Relaxed structures: P4/nmm BiOI(001) on I41/amd ZrSiO4(110)

7 cells of BiOI(001) on 4 of ZrSiO4(110), with [110] along [1-1-1]; the film is strained by +3.2% and −2.9% in the plane and +0.5% along its normal. The learned potential PET-MAD placed the film on the substrate, for up to three pairs of terminations. DFT then relaxed up to 6 Å on each side of the interface, with the rest of the substrate held and the rest of the film rigid, and the same atoms of each slab alone.

The interface (28 Bi, 28 I, 156 O, 32 Si and 32 Zr atoms), relaxed in r2SCAN+rVV10:
276
Lattice="5.5484 0 0 1.835 20.1688 0 0 0 50.4" pbc="T T F"
O 4.6 3.938 6.847
O 2.284 8.98 6.847
O 5.517 14.023 6.847
O 3.202 19.065 6.847
O 4.196 1.093 6.861
O 1.88 6.136 6.861
O 5.113 11.178 6.861
O 2.798 16.22 6.861
Si 4.391 2.52 7.649
Si 2.075 7.562 7.649
Si 5.309 12.604 7.649
Si 2.993 17.646 7.649
Zr 2.771 -0.002 7.892
Zr 6.004 5.04 7.892
Zr 3.689 10.082 7.892
Zr 6.922 15.125 7.892
O 3.038 2.237 8.592
O 5.733 2.816 8.606
O 0.722 7.279 8.592
O 3.418 7.858 8.606
O 3.955 12.321 8.592
O 6.651 12.901 8.606
O 1.64 17.363 8.592
O 4.335 17.943 8.606
O 1.321 0.418 9.292
O 1.903 4.628 9.301
O 4.554 5.46 9.292
O 5.136 9.671 9.301
O 2.239 10.502 9.292
O 2.821 14.713 9.301
O 5.472 15.545 9.292
O 6.053 19.755 9.301
Si 5.547 0.001 10.149
Zr 1.616 2.522 10.121
Si 3.232 5.043 10.149
Zr 4.849 7.564 10.121
Si 6.464 10.085 10.149
Zr 2.534 12.606 10.121
Si 4.149 15.127 10.149
Zr 5.767 17.648 10.121
O 5.413 1.362 11.009
O 3.372 3.679 11.004
O 3.097 6.404 11.009
O 1.057 8.722 11.004
O 6.33 11.446 11.009
O 4.29 13.764 11.004
O 4.015 16.489 11.009
O 1.974 18.806 11.004
O 2.636 1.364 11.601
O 0.598 3.677 11.604
O 5.869 6.407 11.601
O 3.831 8.719 11.604
O 3.554 11.449 11.601
O 1.516 13.761 11.604
O 6.787 16.491 11.601
O 4.749 18.803 11.604
Si 2.774 0 12.469
Zr 4.391 2.521 12.469
Si 0.459 5.042 12.469
Zr 2.075 7.563 12.469
Si 3.692 10.084 12.469
Zr 5.308 12.606 12.469
Si 1.376 15.127 12.469
Zr 2.993 17.648 12.469
O 4.079 0.438 13.331
O 4.703 4.604 13.331
O 1.763 5.481 13.331
O 2.387 9.646 13.331
O 4.996 10.523 13.331
O 5.62 14.688 13.331
O 2.681 15.565 13.331
O 3.305 19.73 13.331
O 0.312 2.083 13.943
O 2.921 2.959 13.943
O 3.545 7.125 13.943
O 6.154 8.002 13.943
O 1.23 12.167 13.943
O 3.838 13.044 13.943
O 4.463 17.209 13.943
O 7.071 18.086 13.943
Zr 0 0 14.805
Si 1.616 2.521 14.805
Zr 3.233 5.042 14.805
Si 4.849 7.563 14.805
Zr 0.918 10.084 14.805
Si 2.534 12.606 14.805
Zr 4.151 15.127 14.805
Si 5.767 17.648 14.805
O 1.762 1.153 15.666
O 1.471 3.889 15.666
O 4.995 6.195 15.666
O 4.704 8.932 15.666
O 2.68 11.237 15.666
O 2.388 13.974 15.666
O 5.913 16.279 15.666
O 5.621 19.016 15.666
O 4.537 1.153 16.279
O 4.245 3.889 16.279
O 2.221 6.195 16.279
O 1.929 8.932 16.279
O 5.454 11.237 16.279
O 5.162 13.974 16.279
O 3.139 16.279 16.279
O 2.847 19.016 16.279
Zr 2.774 0 17.14
Si 4.391 2.521 17.14
Zr 0.459 5.042 17.14
Si 2.075 7.563 17.14
Zr 3.692 10.084 17.14
Si 5.308 12.606 17.14
Zr 1.376 15.127 17.14
Si 2.993 17.648 17.14
O 3.086 2.083 18.001
O 5.695 2.959 18.001
O 0.771 7.125 18.001
O 3.38 8.002 18.001
O 4.004 12.167 18.001
O 6.612 13.044 18.001
O 1.688 17.209 18.001
O 4.297 18.086 18.001
O 1.304 0.438 18.614
O 1.929 4.604 18.614
O 4.537 5.481 18.614
O 5.162 9.646 18.614
O 2.222 10.523 18.614
O 2.846 14.688 18.614
O 5.455 15.565 18.614
O 6.079 19.73 18.614
Si 0 0 19.475
Zr 1.616 2.521 19.475
Si 3.233 5.042 19.475
Zr 4.849 7.563 19.475
Si 0.918 10.084 19.475
Zr 2.534 12.606 19.475
Si 4.151 15.127 19.475
Zr 5.767 17.648 19.475
O 5.408 1.366 20.342
O 3.375 3.678 20.343
O 3.091 6.407 20.343
O 1.058 8.719 20.342
O 6.323 11.449 20.344
O 4.291 13.763 20.344
O 4.01 16.491 20.344
O 1.978 18.803 20.342
O 2.631 1.363 20.94
O 0.604 3.679 20.946
O 5.86 6.406 20.944
O 3.835 8.722 20.942
O 3.545 11.45 20.941
O 1.519 13.764 20.945
O 6.783 16.489 20.944
O 4.758 18.803 20.938
Zr 4.392 2.521 21.816
Si 6.006 5.043 21.799
Zr 2.074 7.564 21.819
Si 3.688 10.086 21.795
Zr 5.306 12.61 21.82
Si 1.377 15.127 21.803
Zr 2.995 17.644 21.819
Si 4.613 20.166 21.791
O 4.1 0.421 22.642
O 1.785 5.47 22.645
O 2.361 9.662 22.642
O 5.011 10.511 22.647
O 3.285 19.738 22.633
O 4.684 4.619 22.652
O 5.602 14.709 22.657
O 2.705 15.548 22.652
O 0.268 2.204 23.337
O 2.97 2.829 23.334
O 3.499 7.266 23.342
O 6.194 7.869 23.345
O 1.181 12.308 23.34
O 3.878 12.916 23.339
O 4.425 17.346 23.345
O 7.119 17.941 23.342
Zr 0.011 -0.002 24.047
Zr 3.227 5.04 24.061
Zr 6.461 10.088 24.055
Zr 4.15 15.128 24.074
Si 1.621 2.513 24.265
Si 4.845 7.568 24.284
Si 2.53 12.611 24.278
Si 5.772 17.647 24.287
O 1.482 1.073 25.038
O 1.762 3.947 25.045
O 4.663 6.137 25.072
O 5.021 9 25.074
O 2.362 11.176 25.055
O 2.703 14.033 25.078
O 5.581 16.228 25.095
O 5.963 19.082 25.066
I 5.272 13.103 28.035
I 0.2 1.606 28.137
I 2.347 16.03 28.098
I 2.919 4.493 28.152
I 5.564 7.346 28.18
I 2.645 10.185 28.171
I 4.941 18.892 28.178
Bi 3.03 1.59 29.992
Bi 5.657 4.485 29.991
Bi 2.748 7.368 29.989
Bi 5.396 10.234 29.981
Bi 2.484 13.123 29.977
Bi 5.121 16.01 29.97
Bi 2.226 18.874 29.981
O 1.69 0.144 31.234
O 4.461 0.163 31.178
O 1.567 3.034 31.18
O 4.341 3.033 31.228
O 1.443 5.921 31.238
O 4.222 5.909 31.182
O 1.306 8.801 31.181
O 4.085 8.807 31.239
O 1.17 11.691 31.22
O 3.944 11.691 31.161
O 3.807 14.558 31.212
O 6.583 14.554 31.152
O 3.665 17.434 31.168
O 6.439 17.428 31.229
Bi 0.248 1.6 32.414
Bi 2.888 4.481 32.414
Bi 5.528 7.362 32.414
Bi 2.62 10.244 32.414
Bi 5.26 13.125 32.414
Bi 2.352 16.006 32.414
Bi 4.992 18.887 32.414
I 3.022 1.587 34.262
I 5.662 4.468 34.262
I 2.754 7.349 34.262
I 5.394 10.231 34.262
I 2.486 13.112 34.262
I 5.126 15.993 34.262
I 2.217 18.875 34.262
I 0.251 1.593 37.407
I 2.891 4.474 37.407
I 5.531 7.355 37.407
I 2.622 10.236 37.407
I 5.262 13.118 37.407
I 2.354 15.999 37.407
I 4.994 18.88 37.407
Bi 3.017 1.596 39.257
Bi 5.657 4.477 39.257
Bi 2.749 7.359 39.257
Bi 5.389 10.24 39.257
Bi 2.481 13.121 39.257
Bi 5.121 16.002 39.257
Bi 2.212 18.884 39.257
O 4.477 0.151 40.45
O 1.569 3.033 40.45
O 4.209 5.914 40.45
O 1.3 8.795 40.45
O 3.94 11.676 40.45
O 6.58 14.558 40.45
O 3.672 17.439 40.45
O 1.702 0.15 40.501
O 4.343 3.031 40.501
O 1.434 5.912 40.501
O 4.074 8.793 40.501
O 1.166 11.675 40.501
O 3.806 14.556 40.501
O 6.446 17.437 40.501
Bi 0.248 1.599 41.691
Bi 2.888 4.48 41.691
Bi 5.528 7.361 41.691
Bi 2.619 10.242 41.691
Bi 5.259 13.123 41.691
Bi 2.351 16.005 41.691
Bi 4.991 18.886 41.691
I 3.025 1.582 43.552
I 5.665 4.463 43.552
I 2.756 7.344 43.552
I 5.396 10.225 43.552
I 2.488 13.107 43.552
I 5.128 15.988 43.552
I 2.22 18.869 43.552

The strained slab of P4/nmm BiOI(001) alone (28 Bi, 28 I and 28 O atoms), relaxed in r2SCAN+rVV10:
84
Lattice="5.5484 0 0 1.835 20.1688 0 0 0 28.8" pbc="T T F"
I 0.255 1.585 6.688
I 2.893 4.466 6.69
I 5.535 7.346 6.684
I 2.625 10.228 6.684
I 5.268 13.111 6.685
I 2.358 15.991 6.684
I 4.998 18.872 6.683
Bi 3.021 1.608 8.547
Bi 5.662 4.487 8.547
Bi 2.755 7.369 8.544
Bi 5.393 10.251 8.544
Bi 2.486 13.131 8.546
Bi 5.126 16.013 8.545
Bi 2.216 18.895 8.544
O 4.478 0.155 9.736
O 1.57 3.036 9.738
O 4.211 5.917 9.736
O 1.303 8.798 9.735
O 3.943 11.679 9.737
O 6.582 14.56 9.736
O 3.673 17.443 9.734
O 1.704 0.155 9.787
O 4.345 3.037 9.789
O 1.437 5.92 9.788
O 4.077 8.8 9.788
O 1.168 11.681 9.789
O 3.809 14.562 9.787
O 6.448 17.444 9.786
Bi 0.248 1.604 10.98
Bi 2.888 4.486 10.98
Bi 5.528 7.367 10.98
Bi 2.62 10.248 10.98
Bi 5.26 13.129 10.98
Bi 2.351 16.011 10.98
Bi 4.991 18.892 10.98
I 3.022 1.591 12.827
I 5.662 4.473 12.827
I 2.754 7.354 12.827
I 5.394 10.235 12.827
I 2.486 13.116 12.827
I 5.125 15.998 12.827
I 2.217 18.879 12.827
I 0.25 1.597 15.973
I 2.89 4.478 15.973
I 5.53 7.359 15.973
I 2.622 10.241 15.973
I 5.262 13.122 15.973
I 2.354 16.003 15.973
I 4.994 18.884 15.973
Bi 3.017 1.6 17.823
Bi 5.657 4.482 17.823
Bi 2.749 7.363 17.823
Bi 5.389 10.244 17.823
Bi 2.48 13.125 17.823
Bi 5.12 16.007 17.823
Bi 2.212 18.888 17.823
O 4.477 0.156 19.015
O 1.568 3.037 19.015
O 4.208 5.918 19.015
O 1.3 8.799 19.015
O 3.94 11.681 19.015
O 6.58 14.562 19.015
O 3.672 17.443 19.015
O 1.702 0.154 19.066
O 4.342 3.035 19.066
O 1.434 5.916 19.066
O 4.074 8.798 19.066
O 1.165 11.679 19.066
O 3.805 14.56 19.066
O 6.446 17.442 19.066
Bi 0.247 1.603 20.256
Bi 2.887 4.484 20.256
Bi 5.527 7.365 20.256
Bi 2.619 10.247 20.256
Bi 5.259 13.128 20.256
Bi 2.351 16.009 20.256
Bi 4.991 18.89 20.256
I 3.024 1.586 22.117
I 5.664 4.467 22.117
I 2.756 7.348 22.117
I 5.396 10.23 22.117
I 2.488 13.111 22.117
I 5.128 15.992 22.117
I 2.219 18.873 22.117
